Relaxed structures from a DFT study of interstitial H near the interface of pseudomorphic Al0.25Ga0.75N on GaN(0001)

They can include metastable forms and reference structures, such as a clean host or a free molecule. Learned potentials proposed many of the starting structures, and made any amorphous part.

A periodic cell (Al20Ga140HN160, charge -1), relaxed in HSE06:
321
Lattice="12.7344 0 0 0 11.0283 0 0 0 25.7721" pbc="T T T"
N 0 1.844 0.715
N 3.183 1.841 0.668
N 6.367 1.843 0.711
N 9.551 1.841 0.668
N 1.589 4.598 0.714
N 4.777 4.597 0.714
N 7.957 4.597 0.714
N 11.145 4.598 0.714
N 0 7.356 0.668
N 3.183 7.358 0.713
N 6.367 7.355 0.667
N 9.552 7.358 0.713
N 1.593 10.111 0.714
N 4.773 10.111 0.711
N 7.961 10.111 0.711
N 11.141 10.111 0.714
Ga 1.597 0.925 1.333
Ga 4.771 0.925 1.33
Ga 7.963 0.925 1.33
Ga 11.138 0.925 1.333
Ga 0 3.68 1.347
Ga 3.183 3.674 1.333
Ga 6.367 3.678 1.345
Ga 9.551 3.674 1.333
Ga 1.587 6.439 1.333
Ga 4.78 6.439 1.332
Ga 7.954 6.439 1.332
Ga 11.147 6.439 1.333
Ga 0 9.188 1.334
Ga 3.184 9.194 1.345
Ga 6.367 9.188 1.33
Ga 9.55 9.194 1.345
N 1.593 0.923 3.291
N 4.773 0.923 3.29
N 7.961 0.923 3.29
N 11.141 0.923 3.291
N 0 3.679 3.3
N 3.183 3.677 3.291
N 6.367 3.679 3.299
N 9.551 3.677 3.291
N 1.589 6.437 3.292
N 4.777 6.438 3.29
N 7.957 6.438 3.29
N 11.145 6.437 3.292
N 0 9.191 3.292
N 3.183 9.193 3.299
N 6.367 9.191 3.289
N 9.551 9.193 3.299
Ga 0 1.84 3.928
Ga 3.184 1.841 3.93
Ga 6.367 1.84 3.926
Ga 9.551 1.841 3.93
Ga 1.592 4.599 3.928
Ga 4.774 4.599 3.927
Ga 7.96 4.599 3.927
Ga 11.142 4.599 3.928
Ga 0 7.355 3.932
Ga 3.183 7.354 3.927
Ga 6.367 7.356 3.929
Ga 9.551 7.354 3.927
Ga 1.591 10.113 3.927
Ga 4.776 10.113 3.926
Ga 7.958 10.113 3.926
Ga 11.143 10.113 3.927
N 0 1.841 5.883
N 3.183 1.841 5.884
N 6.367 1.841 5.882
N 9.551 1.841 5.884
N 1.591 4.598 5.884
N 4.775 4.598 5.882
N 7.96 4.598 5.882
N 11.143 4.598 5.884
N 0 7.355 5.885
N 3.183 7.355 5.882
N 6.367 7.355 5.882
N 9.552 7.355 5.882
N 1.591 10.113 5.883
N 4.775 10.113 5.881
N 7.959 10.113 5.881
N 11.143 10.113 5.883
Ga 1.591 0.923 6.522
Ga 4.775 0.922 6.52
Ga 7.959 0.922 6.52
Ga 11.143 0.923 6.522
Ga 0 3.679 6.524
Ga 3.183 3.68 6.522
Ga 6.367 3.68 6.521
Ga 9.551 3.68 6.522
Ga 1.592 6.435 6.523
Ga 4.775 6.436 6.52
Ga 7.959 6.436 6.52
Ga 11.142 6.435 6.523
Ga 0 9.193 6.522
Ga 3.183 9.193 6.521
Ga 6.367 9.194 6.519
Ga 9.551 9.193 6.521
N 1.59 0.923 8.473
N 4.774 0.923 8.471
N 7.959 0.923 8.471
N 11.143 0.923 8.473
N 0 3.678 8.48
N 3.183 3.68 8.473
N 6.367 3.682 8.475
N 9.551 3.68 8.473
N 1.591 6.434 8.475
N 4.775 6.437 8.471
N 7.959 6.437 8.471
N 11.143 6.434 8.475
N 0 9.192 8.473
N 3.182 9.193 8.475
N 6.367 9.193 8.47
N 9.552 9.193 8.475
Ga 0 1.839 9.121
Ga 3.183 1.842 9.113
Ga 6.367 1.841 9.113
Ga 9.552 1.842 9.113
Ga 1.593 4.598 9.121
Ga 4.772 4.601 9.116
Ga 7.962 4.601 9.116
Ga 11.141 4.598 9.121
Ga 0 7.354 9.116
Ga 3.183 7.352 9.114
Ga 6.367 7.355 9.111
Ga 9.551 7.352 9.114
Ga 1.589 10.114 9.115
Ga 4.776 10.113 9.112
Ga 7.958 10.113 9.112
Ga 11.145 10.114 9.115
N 0 1.837 11.074
N 3.181 1.843 11.06
N 6.367 1.843 11.061
N 9.553 1.843 11.06
N 1.594 4.597 11.073
N 4.769 4.604 11.066
N 7.966 4.604 11.066
N 11.14 4.597 11.073
N 3.183 7.348 11.064
N 9.552 7.348 11.064
N 0 7.354 11.065
N 6.367 7.354 11.057
N 1.586 10.117 11.065
N 4.775 10.113 11.06
N 7.959 10.113 11.06
N 11.149 10.117 11.065
Ga 1.596 0.924 11.72
Ga 4.773 0.925 11.706
Ga 7.961 0.925 11.706
Ga 11.138 0.924 11.72
Ga 0 3.677 11.708
Ga 3.186 3.675 11.72
Ga 6.367 3.688 11.691
Ga 9.549 3.675 11.72
Ga 1.59 6.435 11.716
Ga 4.779 6.441 11.717
Ga 7.955 6.441 11.717
Ga 11.144 6.435 11.716
Ga 0 9.191 11.715
Ga 3.178 9.191 11.69
Ga 6.367 9.191 11.705
Ga 9.556 9.191 11.69
N 6.367 3.703 13.623
N 3.167 9.185 13.622
N 6.367 9.163 13.649
N 9.567 9.185 13.622
N 1.627 0.94 13.677
N 4.747 0.941 13.651
N 7.988 0.941 13.651
N 11.108 0.94 13.677
N 3.188 3.641 13.677
N 9.546 3.641 13.677
N 0 3.674 13.652
N 1.561 6.446 13.672
N 11.174 6.447 13.672
N 4.808 6.464 13.673
N 7.927 6.464 13.673
N 0 9.154 13.67
Ga 0 1.838 14.301
Al 3.199 1.834 14.299
Al 9.536 1.834 14.299
Ga 6.367 1.862 14.269
Ga 1.593 4.59 14.298
Ga 4.781 4.606 14.296
Ga 7.954 4.606 14.296
Ga 11.142 4.59 14.298
Al 0 7.35 14.279
Ga 3.182 7.359 14.292
Al 6.367 7.377 14.297
Ga 9.553 7.359 14.292
Ga 1.594 10.108 14.293
Ga 4.761 10.106 14.268
Ga 7.974 10.106 14.268
Ga 11.14 10.108 14.293
N 3.215 1.825 16.189
N 9.52 1.825 16.189
N 6.368 1.97 16.18
N 4.8 4.61 16.249
N 7.935 4.61 16.249
N 0.001 7.346 16.174
N 3.167 7.38 16.246
N 6.368 7.4 16.188
N 9.568 7.38 16.246
N 1.607 10.092 16.246
N 4.669 10.053 16.179
N 8.066 10.054 16.179
N 11.128 10.091 16.246
N 0.001 1.868 16.254
N 1.563 4.567 16.252
N 11.172 4.567 16.252
Ga 1.621 0.926 16.85
Ga 11.115 0.926 16.85
Al 0 3.668 16.849
Al 6.367 3.71 16.834
Al 3.165 9.184 16.834
Al 9.57 9.184 16.834
Ga 4.876 0.867 16.886
Ga 7.859 0.867 16.886
Ga 3.2 3.654 16.85
Ga 9.535 3.654 16.85
Ga 1.584 6.427 16.851
Ga 11.151 6.427 16.851
Ga 4.792 6.471 16.851
Ga 7.943 6.471 16.851
Ga 0 9.182 16.852
Ga 6.367 9.313 16.885
H 6.368 0.006 17.509
N 0 3.68 18.745
N 6.367 3.678 18.738
N 3.185 9.194 18.737
N 9.55 9.194 18.737
N 1.618 0.942 18.814
N 11.117 0.941 18.814
N 3.176 3.647 18.814
N 9.559 3.647 18.814
N 4.805 6.449 18.816
N 7.931 6.448 18.816
N 1.558 6.457 18.812
N 11.177 6.457 18.812
N 0 9.156 18.813
N 4.705 0.963 18.866
N 8.03 0.964 18.866
N 6.367 9.113 18.866
Ga 0.001 1.847 19.409
Ga 6.368 1.837 19.409
Al 3.166 1.851 19.425
Al 9.569 1.851 19.425
Ga 1.585 4.598 19.41
Ga 4.781 4.588 19.407
Ga 7.954 4.588 19.407
Ga 11.15 4.599 19.41
Al 6.368 7.335 19.425
Al 0.001 7.358 19.409
Ga 3.188 7.367 19.408
Ga 9.548 7.367 19.408
Ga 1.603 10.11 19.408
Ga 4.78 10.116 19.41
Ga 7.955 10.116 19.41
Ga 11.132 10.11 19.408
N 3.172 1.848 21.32
N 9.564 1.848 21.32
N 6.368 7.341 21.321
N 0.001 7.357 21.303
N 0.001 1.88 21.375
N 6.368 1.881 21.381
N 1.558 4.583 21.375
N 4.806 4.577 21.375
N 7.929 4.577 21.375
N 11.177 4.583 21.375
N 3.184 7.393 21.374
N 9.552 7.393 21.374
N 1.624 10.095 21.374
N 4.741 10.092 21.381
N 7.994 10.093 21.381
N 11.111 10.094 21.374
Ga 1.596 0.927 21.975
Ga 4.766 0.928 21.964
Ga 7.97 0.929 21.964
Ga 11.139 0.926 21.975
Al 0 3.681 21.973
Ga 3.181 3.674 21.975
Al 6.367 3.678 21.973
Ga 9.554 3.674 21.975
Ga 1.585 6.443 21.97
Ga 4.78 6.436 21.974
Ga 7.955 6.436 21.974
Ga 11.151 6.443 21.97
Ga 0 9.187 21.968
Al 3.185 9.194 21.973
Ga 6.367 9.181 21.964
Al 9.55 9.194 21.973
N 1.624 0.941 23.936
N 4.74 0.943 23.931
N 7.995 0.943 23.932
N 11.111 0.941 23.936
N 3.183 3.642 23.936
N 9.552 3.642 23.936
N 0 3.68 23.87
N 6.367 3.681 23.871
N 1.557 6.457 23.932
N 4.808 6.455 23.936
N 7.927 6.455 23.936
N 11.178 6.457 23.932
N 0 9.154 23.931
N 3.182 9.193 23.871
N 6.367 9.153 23.931
N 9.553 9.193 23.871
Ga 0 1.847 24.531
Al 3.184 1.841 24.537
Ga 6.367 1.845 24.524
Al 9.551 1.841 24.537
Ga 1.587 4.597 24.53
Ga 4.78 4.596 24.531
Ga 7.955 4.596 24.531
Ga 11.148 4.597 24.53
Al 0 7.356 24.538
Ga 3.183 7.361 24.529
Al 6.367 7.356 24.536
Ga 9.552 7.361 24.529
Ga 1.596 10.109 24.529
Ga 4.772 10.111 24.524
Ga 7.963 10.111 24.524
Ga 11.139 10.109 24.529

A periodic cell (Al40Ga280HN320, charge +1), relaxed in HSE06:
641
Lattice="12.7344 11.0283 0 -12.7344 11.0283 0 0 0 25.7721" pbc="T T T"
N -0.001 1.84 0.712
N -4.778 4.594 0.713
N -1.591 4.594 0.712
N 1.588 4.594 0.713
N 4.775 4.595 0.718
N -6.368 7.351 0.674
N -3.185 7.353 0.718
N -0.001 7.352 0.67
N 3.182 7.355 0.713
N 6.366 7.352 0.669
N -11.142 10.108 0.714
N -7.963 10.108 0.722
N -4.775 10.108 0.722
N -1.594 10.108 0.722
N 1.592 10.108 0.714
N 4.772 10.108 0.711
N 7.96 10.108 0.711
N 11.139 10.108 0.711
N -9.553 12.867 0.674
N -6.369 12.869 0.722
N -3.184 12.867 0.678
N 0 12.869 0.718
N 3.183 12.866 0.668
N 6.366 12.868 0.711
N 9.55 12.866 0.667
N -4.778 15.624 0.722
N -1.59 15.623 0.718
N 1.589 15.622 0.713
N 4.776 15.622 0.712
N -3.185 18.383 0.714
N -0.001 18.381 0.668
N 3.183 18.383 0.714
Ga -3.185 3.67 1.335
Ga -0.002 3.676 1.349
Ga 3.181 3.672 1.34
Ga -4.781 6.434 1.34
Ga -1.587 6.435 1.339
Ga 1.586 6.436 1.337
Ga 4.779 6.438 1.339
Ga -6.369 9.183 1.343
Ga 0.001 9.184 1.34
Ga 3.183 9.191 1.349
Ga 6.366 9.186 1.335
Ga 9.55 9.191 1.349
Ga -11.141 11.95 1.338
Ga -7.967 11.951 1.343
Ga -4.772 11.95 1.344
Ga -1.596 11.95 1.343
Ga 1.597 11.95 1.338
Ga 4.77 11.95 1.335
Ga 7.963 11.95 1.335
Ga 11.136 11.95 1.335
Ga -3.184 14.7 1.343
Ga 3.183 14.699 1.336
Ga 6.366 14.704 1.349
Ga -4.781 17.467 1.34
Ga -1.588 17.466 1.338
Ga 1.586 17.464 1.337
Ga 4.778 17.463 1.339
Ga -0.002 20.213 1.336
Ga -9.554 9.189 1.353
Ga -3.184 9.189 1.356
Ga -6.369 14.706 1.356
Ga 0 14.705 1.353
N -3.185 3.674 3.292
N -0.001 3.676 3.301
N 3.182 3.674 3.297
N -4.778 6.434 3.297
N -1.591 6.434 3.295
N 1.589 6.434 3.293
N 4.776 6.435 3.295
N -9.552 9.19 3.305
N -6.368 9.188 3.3
N -3.185 9.19 3.307
N -0.001 9.188 3.297
N 3.183 9.191 3.301
N 6.366 9.189 3.292
N 9.549 9.191 3.3
N -11.142 11.948 3.295
N -7.962 11.949 3.3
N -4.775 11.948 3.301
N -1.595 11.949 3.299
N 1.593 11.948 3.295
N 4.773 11.948 3.292
N 7.96 11.949 3.292
N 11.139 11.948 3.292
N -6.368 14.705 3.307
N -3.185 14.703 3.299
N -0.001 14.705 3.305
N 3.183 14.702 3.293
N 6.366 14.704 3.3
N -4.778 17.463 3.297
N -1.591 17.463 3.295
N 1.589 17.463 3.293
N 4.776 17.462 3.295
N -0.002 20.217 3.293
Ga -0.002 1.837 3.929
Ga -4.776 4.594 3.929
Ga -1.594 4.595 3.929
Ga 1.59 4.596 3.929
Ga 4.773 4.597 3.932
Ga -6.369 7.351 3.935
Ga -3.184 7.35 3.932
Ga -0.001 7.351 3.933
Ga 3.182 7.352 3.929
Ga 6.366 7.354 3.933
Ga -11.146 10.11 3.93
Ga -7.96 10.11 3.934
Ga -4.777 10.11 3.935
Ga -1.591 10.11 3.933
Ga 1.591 10.11 3.93
Ga 4.775 10.11 3.929
Ga 7.957 10.111 3.928
Ga 11.142 10.11 3.929
Ga -9.553 12.866 3.935
Ga -6.369 12.866 3.935
Ga -3.185 12.867 3.938
Ga 0 12.865 3.932
Ga 3.183 12.866 3.932
Ga 6.366 12.865 3.928
Ga 9.549 12.866 3.932
Ga -4.776 15.625 3.933
Ga -1.593 15.625 3.932
Ga 1.593 15.624 3.929
Ga 4.774 15.623 3.929
Ga -3.184 18.381 3.93
Ga -0.001 18.381 3.932
Ga 3.182 18.379 3.93
N -0.002 1.838 5.886
N -4.776 4.594 5.886
N -1.594 4.595 5.886
N 1.59 4.596 5.886
N 4.774 4.596 5.889
N -6.369 7.352 5.891
N -3.185 7.352 5.889
N -0.001 7.352 5.888
N 3.182 7.352 5.886
N 6.366 7.354 5.888
N -11.145 10.109 5.886
N -7.96 10.11 5.892
N -4.777 10.11 5.893
N -1.593 10.11 5.892
N 1.591 10.11 5.886
N 4.775 10.11 5.886
N 7.957 10.11 5.885
N 11.142 10.11 5.886
N -9.552 12.866 5.891
N -6.368 12.866 5.893
N -3.185 12.866 5.895
N -0.001 12.866 5.889
N 3.183 12.866 5.887
N 6.366 12.866 5.885
N 9.549 12.866 5.887
N -4.776 15.624 5.892
N -1.593 15.624 5.889
N 1.592 15.624 5.886
N 4.774 15.623 5.886
N -3.184 18.382 5.886
N -0.001 18.381 5.888
N 3.182 18.379 5.886
Ga -3.185 3.675 6.521
Ga -0.002 3.676 6.52
Ga 3.18 3.678 6.519
Ga -4.776 6.43 6.519
Ga -1.592 6.431 6.52
Ga 1.591 6.433 6.521
Ga 4.774 6.435 6.52
Ga -9.555 9.189 6.519
Ga -6.368 9.189 6.523
Ga -3.185 9.189 6.523
Ga 0.001 9.19 6.519
Ga 3.184 9.191 6.52
Ga 6.366 9.192 6.521
Ga 9.549 9.192 6.52
Ga -11.146 11.947 6.52
Ga -7.961 11.948 6.523
Ga -4.777 11.947 6.526
Ga -1.592 11.948 6.523
Ga 1.592 11.947 6.52
Ga 4.775 11.947 6.52
Ga 7.957 11.947 6.52
Ga 11.141 11.947 6.52
Ga -6.369 14.705 6.523
Ga -3.184 14.705 6.523
Ga 0.001 14.706 6.519
Ga 3.183 14.704 6.52
Ga 6.366 14.703 6.52
Ga -4.776 17.465 6.519
Ga -1.593 17.463 6.52
Ga 1.591 17.461 6.521
Ga 4.773 17.459 6.52
Ga -0.002 20.219 6.52
N -3.185 3.675 8.477
N -0.002 3.676 8.479
N 3.18 3.678 8.476
N -4.776 6.429 8.476
N -1.591 6.431 8.476
N 1.591 6.433 8.477
N 4.774 6.436 8.476
N -9.555 9.189 8.478
N -6.367 9.19 8.484
N -3.187 9.189 8.486
N 0.002 9.189 8.476
N 3.183 9.191 8.479
N 6.366 9.192 8.477
N 9.549 9.192 8.479
N -11.146 11.947 8.476
N -7.96 11.949 8.484
N -4.777 11.947 8.489
N -1.593 11.949 8.484
N 1.593 11.947 8.476
N 4.775 11.947 8.477
N 7.958 11.947 8.477
N 11.141 11.947 8.477
N -6.37 14.704 8.486
N -3.183 14.704 8.484
N 0.001 14.706 8.478
N 3.183 14.704 8.477
N 6.366 14.703 8.479
N -4.776 17.465 8.476
N -1.593 17.464 8.476
N 1.59 17.461 8.477
N 4.772 17.459 8.476
N -0.002 20.219 8.477
Ga -0.004 1.837 9.112
Ga -4.776 4.592 9.112
Ga -1.594 4.594 9.112
Ga 1.589 4.597 9.112
Ga 4.768 4.6 9.106
Ga -6.369 7.345 9.104
Ga -3.184 7.344 9.106
Ga 0 7.351 9.109
Ga 3.182 7.353 9.112
Ga 6.365 7.355 9.109
Ga -11.147 10.11 9.111
Ga -7.964 10.107 9.103
Ga -4.778 10.109 9.116
Ga -1.587 10.107 9.104
Ga 1.592 10.11 9.111
Ga 4.776 10.111 9.113
Ga 7.957 10.111 9.113
Ga 11.142 10.111 9.112
Ga -9.558 12.869 9.104
Ga -6.369 12.866 9.116
Ga -3.184 12.867 9.114
Ga 0.005 12.868 9.107
Ga 3.185 12.866 9.109
Ga 6.366 12.864 9.113
Ga 9.549 12.866 9.11
Ga -4.775 15.631 9.104
Ga -1.589 15.628 9.107
Ga 1.594 15.625 9.112
Ga 4.773 15.622 9.112
Ga -3.184 18.382 9.111
Ga -0.001 18.382 9.109
Ga 3.181 18.378 9.111
N -0.004 1.835 11.07
N -4.774 4.594 11.071
N -1.596 4.594 11.07
N 1.591 4.597 11.071
N 4.765 4.602 11.065
N -6.369 7.343 11.059
N -3.184 7.341 11.065
N -0.001 7.351 11.065
N 3.181 7.352 11.07
N 6.365 7.355 11.065
N -11.148 10.111 11.07
N -7.965 10.107 11.062
N -4.779 10.112 11.092
N -1.584 10.107 11.062
N 1.59 10.111 11.07
N 4.777 10.111 11.071
N 7.955 10.111 11.071
N 11.143 10.111 11.071
N -9.56 12.87 11.059
N -6.367 12.863 11.092
N -3.187 12.866 11.087
N 0.006 12.867 11.065
N 3.185 12.866 11.065
N 6.367 12.863 11.071
N 9.549 12.866 11.066
N -4.774 15.634 11.062
N -1.588 15.63 11.065
N 1.595 15.625 11.071
N 4.772 15.622 11.07
N -3.184 18.38 11.07
N 0.001 18.383 11.065
N 3.182 18.376 11.07
Ga -3.185 3.672 11.708
Ga -0.002 3.675 11.696
Ga 3.178 3.676 11.704
Ga -4.778 6.429 11.705
Ga -1.588 6.429 11.705
Ga 1.589 6.434 11.707
Ga 4.774 6.441 11.705
Ga -9.56 9.186 11.693
Ga -6.384 9.174 11.682
Ga -3.169 9.177 11.672
Ga 0.006 9.184 11.705
Ga 3.184 9.192 11.696
Ga 6.366 9.191 11.708
Ga 9.549 9.193 11.696
Ga -11.149 11.948 11.705
Ga -7.982 11.942 11.682
Ga -4.774 11.949 11.709
Ga -1.576 11.942 11.685
Ga 1.599 11.948 11.705
Ga 4.774 11.949 11.708
Ga 7.96 11.948 11.708
Ga 11.137 11.949 11.708
Ga -6.372 14.726 11.672
Ga -3.181 14.723 11.685
Ga 0.003 14.707 11.694
Ga 3.183 14.701 11.707
Ga 6.366 14.702 11.696
Ga -4.778 17.472 11.705
Ga -1.589 17.469 11.705
Ga 1.588 17.462 11.707
Ga 4.773 17.456 11.705
Ga -0.003 20.218 11.707
N 0 3.674 13.646
N -6.392 9.134 13.646
N -9.556 9.188 13.644
N -3.16 9.169 13.622
N 3.183 9.192 13.645
N 9.549 9.192 13.646
N -8.021 11.955 13.646
N -1.595 11.957 13.645
N -6.374 14.737 13.621
N -3.178 14.699 13.645
N 0 14.705 13.645
N 6.366 14.704 13.646
N -3.185 3.641 13.67
N 3.183 3.642 13.669
N -4.806 6.45 13.669
N -1.558 6.444 13.668
N 1.562 6.45 13.67
N 4.802 6.459 13.668
N 0.003 9.153 13.668
N 6.367 9.158 13.67
N -11.122 11.963 13.668
N 1.628 11.964 13.668
N 4.746 11.965 13.67
N 7.988 11.965 13.67
N 11.109 11.965 13.67
N 3.182 14.668 13.67
N -4.807 17.484 13.668
N -1.561 17.486 13.668
N 1.559 17.479 13.669
N 4.799 17.472 13.668
N -0.002 20.186 13.669
N -4.747 11.965 13.764
Ga -4.776 10.003 14.195
Ga -6.46 12.92 14.195
Al -3.105 12.913 14.191
Ga -0.008 1.839 14.286
Ga -4.778 4.589 14.286
Ga -1.59 4.588 14.286
Ga 1.586 4.596 14.286
Ga 4.763 4.613 14.285
Al -6.377 7.332 14.27
Ga -3.176 7.333 14.285
Al 0.001 7.349 14.272
Ga 3.18 7.359 14.286
Al 6.365 7.358 14.272
Ga -11.147 10.108 14.286
Ga -7.973 10.102 14.279
Ga -1.583 10.105 14.279
Ga 1.596 10.108 14.286
Ga 4.774 10.11 14.287
Ga 7.959 10.11 14.287
Ga 11.139 10.11 14.287
Al -9.573 12.869 14.27
Ga 0.019 12.871 14.284
Al 3.188 12.866 14.272
Ga 6.367 12.867 14.287
Al 9.548 12.866 14.273
Ga -4.776 15.635 14.279
Ga -1.58 15.639 14.284
Ga 1.593 15.624 14.286
Ga 4.774 15.616 14.286
Ga -3.184 18.388 14.285
Al 0.001 18.385 14.272
Ga 3.18 18.379 14.286
Ga -4.771 11.95 16.101
N -3.139 12.893 16.105
N -0.001 1.873 16.243
N -4.807 4.579 16.243
N -1.563 4.578 16.243
N 1.561 4.578 16.243
N 4.807 4.576 16.242
N -6.368 7.356 16.166
N -3.185 7.39 16.242
N -0.002 7.353 16.168
N 3.182 7.387 16.243
N 6.366 7.351 16.168
N -11.112 10.092 16.243
N -7.986 10.094 16.238
N -4.746 10.062 16.186
N -1.627 10.096 16.238
N 1.619 10.092 16.243
N 4.744 10.091 16.244
N 7.988 10.091 16.244
N 11.111 10.092 16.244
N -9.549 12.865 16.166
N -6.395 12.917 16.186
N -0.002 12.901 16.242
N 3.183 12.866 16.168
N 6.366 12.902 16.244
N 9.55 12.867 16.168
N -4.806 15.601 16.238
N -1.564 15.606 16.242
N 1.56 15.606 16.243
N 4.805 15.606 16.243
N -3.185 18.414 16.243
N 0 18.381 16.168
N 3.184 18.417 16.243
Ga -3.185 3.667 16.848
Al -0.001 3.676 16.844
Ga 3.181 3.669 16.848
Ga -4.783 6.435 16.848
Ga -1.584 6.435 16.848
Ga 1.584 6.438 16.848
Ga 4.781 6.441 16.848
Al -9.555 9.189 16.843
Ga -6.377 9.179 16.848
Al -3.178 9.189 16.843
Ga 0.002 9.181 16.847
Al 3.183 9.191 16.844
Ga 6.366 9.183 16.848
Al 9.549 9.191 16.844
Ga -7.975 11.946 16.848
Ga -1.59 11.946 16.849
Ga -11.14 11.951 16.848
Ga 1.602 11.951 16.848
Ga 4.769 11.951 16.848
Ga 7.965 11.951 16.848
Ga 11.133 11.951 16.848
Al -6.366 14.712 16.843
Ga -3.184 14.708 16.849
Al 0.001 14.706 16.844
Ga 3.183 14.696 16.848
Al 6.366 14.704 16.844
Ga -4.784 17.469 16.847
Ga -1.584 17.47 16.848
Ga 1.583 17.466 16.848
Ga 4.779 17.463 16.848
Ga -0.002 20.211 16.848
H -4.8 11.935 18.042
N -0.001 3.676 18.736
N -9.547 9.193 18.735
N -3.192 9.195 18.735
N 3.181 9.19 18.736
N 9.549 9.189 18.736
N -6.368 14.696 18.735
N -0.002 14.704 18.736
N 6.366 14.705 18.736
N -3.185 3.639 18.804
N 3.184 3.638 18.805
N -4.809 6.454 18.805
N -1.56 6.453 18.804
N 1.558 6.453 18.804
N 4.807 6.452 18.804
N -6.365 9.155 18.804
N -0.007 9.156 18.804
N 6.366 9.151 18.804
N -11.111 11.966 18.804
N -7.989 11.969 18.804
N -1.631 11.97 18.805
N 1.623 11.966 18.804
N 4.742 11.966 18.804
N 7.99 11.966 18.804
N 11.109 11.966 18.804
N -3.185 14.66 18.805
N 3.182 14.667 18.804
N -4.809 17.474 18.804
N -1.561 17.48 18.804
N 1.559 17.481 18.804
N 4.806 17.48 18.804
N 0 20.181 18.804
N -4.751 11.963 19.045
Ga -0.003 1.846 19.411
Ga -4.783 4.589 19.411
Ga -1.586 4.59 19.411
Ga 1.582 4.593 19.411
Ga 4.776 4.598 19.413
Al -6.371 7.345 19.411
Ga -3.182 7.353 19.413
Al -0.001 7.353 19.41
Ga 3.181 7.362 19.411
Al 6.366 7.353 19.41
Ga -11.138 10.105 19.412
Ga -7.969 10.105 19.42
Ga -1.6 10.105 19.419
Ga 1.598 10.105 19.412
Ga 4.768 10.105 19.41
Ga 7.964 10.106 19.41
Ga 11.134 10.105 19.41
Al -9.56 12.868 19.411
Ga 0.007 12.876 19.413
Al 3.184 12.866 19.409
Ga 6.366 12.874 19.41
Al 9.549 12.866 19.409
Ga -4.784 15.62 19.419
Ga -1.581 15.626 19.413
Ga 1.586 15.621 19.411
Ga 4.781 15.618 19.411
Ga -3.185 18.389 19.412
Al 0 18.382 19.41
Ga 3.182 18.388 19.412
Ga -4.771 10.041 19.479
Ga -6.424 12.906 19.479
Al -3.137 12.894 19.472
N -6.369 7.354 21.3
N -0.001 7.353 21.299
N 6.366 7.351 21.298
N -9.551 12.865 21.3
N -3.176 12.872 21.339
N 3.182 12.866 21.298
N 9.55 12.867 21.298
N -0.001 18.381 21.298
N -0.001 1.875 21.367
N -4.809 4.578 21.367
N -1.56 4.577 21.367
N 1.559 4.576 21.368
N 4.808 4.577 21.369
N -3.184 7.391 21.369
N 3.182 7.39 21.367
N -11.111 10.091 21.368
N -7.991 10.092 21.374
N -4.745 10.079 21.411
N -1.628 10.092 21.373
N 1.622 10.091 21.368
N 4.742 10.09 21.367
N 7.99 10.09 21.367
N 11.109 10.09 21.367
N -6.378 12.909 21.411
N -0.001 12.903 21.369
N 6.366 12.904 21.367
N -4.809 15.602 21.373
N -1.562 15.605 21.369
N 1.558 15.605 21.368
N 4.806 15.605 21.367
N -3.185 18.417 21.368
N 3.183 18.418 21.368
Ga -3.185 3.667 21.973
Al -0.001 3.676 21.974
Ga 3.182 3.668 21.976
Ga -4.784 6.437 21.976
Ga -1.584 6.436 21.975
Ga 1.583 6.438 21.974
Ga 4.781 6.44 21.975
Al -9.554 9.189 21.977
Ga -6.377 9.173 21.997
Al -3.178 9.183 21.997
Ga 0.001 9.18 21.977
Al 3.183 9.191 21.974
Ga 6.366 9.182 21.973
Al 9.549 9.191 21.973
Ga -7.979 11.948 21.997
Ga -1.59 11.949 21.995
Ga -11.139 11.952 21.975
Ga -4.769 11.952 22
Ga 1.601 11.951 21.975
Ga 4.768 11.952 21.972
Ga 7.965 11.952 21.972
Ga 11.133 11.952 21.972
Al -6.371 14.714 21.997
Ga -3.183 14.706 21.995
Al 0 14.705 21.977
Ga 3.182 14.695 21.973
Al 6.366 14.704 21.974
Ga -4.784 17.468 21.976
Ga -1.585 17.469 21.975
Ga 1.583 17.466 21.974
Ga 4.78 17.464 21.975
Ga -0.002 20.21 21.973
N -3.185 3.637 23.928
N 3.183 3.636 23.931
N -0.001 3.676 23.866
N -4.811 6.454 23.931
N -1.559 6.453 23.93
N 1.556 6.453 23.929
N 4.808 6.453 23.93
N -6.371 9.149 23.945
N -9.552 9.19 23.869
N -3.181 9.189 23.883
N -0.001 9.151 23.931
N 3.182 9.191 23.866
N 6.366 9.151 23.928
N 9.55 9.19 23.866
N -11.109 11.967 23.93
N -7.997 11.965 23.945
N -4.743 11.967 23.947
N -1.624 11.966 23.944
N 1.625 11.967 23.93
N 4.74 11.967 23.928
N 7.992 11.967 23.927
N 11.107 11.967 23.928
N -6.368 14.708 23.883
N -3.185 14.668 23.944
N -0.002 14.704 23.869
N 3.182 14.665 23.928
N 6.366 14.705 23.866
N -4.811 17.482 23.931
N -1.558 17.482 23.93
N 1.557 17.481 23.929
N 4.809 17.481 23.93
N -0.001 20.179 23.928
Ga -0.002 1.843 24.532
Ga -4.781 4.592 24.532
Ga -1.589 4.592 24.532
Ga 1.585 4.593 24.533
Ga 4.776 4.596 24.54
Al -6.369 7.349 24.549
Ga -3.184 7.353 24.54
Al -0.001 7.352 24.543
Ga 3.182 7.358 24.533
Al 6.366 7.354 24.543
Ga -11.14 10.107 24.534
Ga -7.968 10.105 24.546
Ga -4.772 10.104 24.545
Ga -1.594 10.105 24.545
Ga 1.596 10.107 24.534
Ga 4.77 10.107 24.531
Ga 7.962 10.107 24.531
Ga 11.137 10.107 24.531
Al -9.555 12.868 24.549
Ga -6.371 12.873 24.545
Ga 0.003 12.873 24.54
Al 3.183 12.866 24.541
Ga 6.366 12.871 24.531
Al 9.549 12.866 24.54
Ga -4.781 15.626 24.545
Ga -1.586 15.624 24.54
Ga 1.587 15.621 24.533
Ga 4.779 15.62 24.532
Ga -3.184 18.387 24.534
Al -0.001 18.381 24.542
Ga 3.182 18.385 24.534
Al -3.183 12.868 24.553
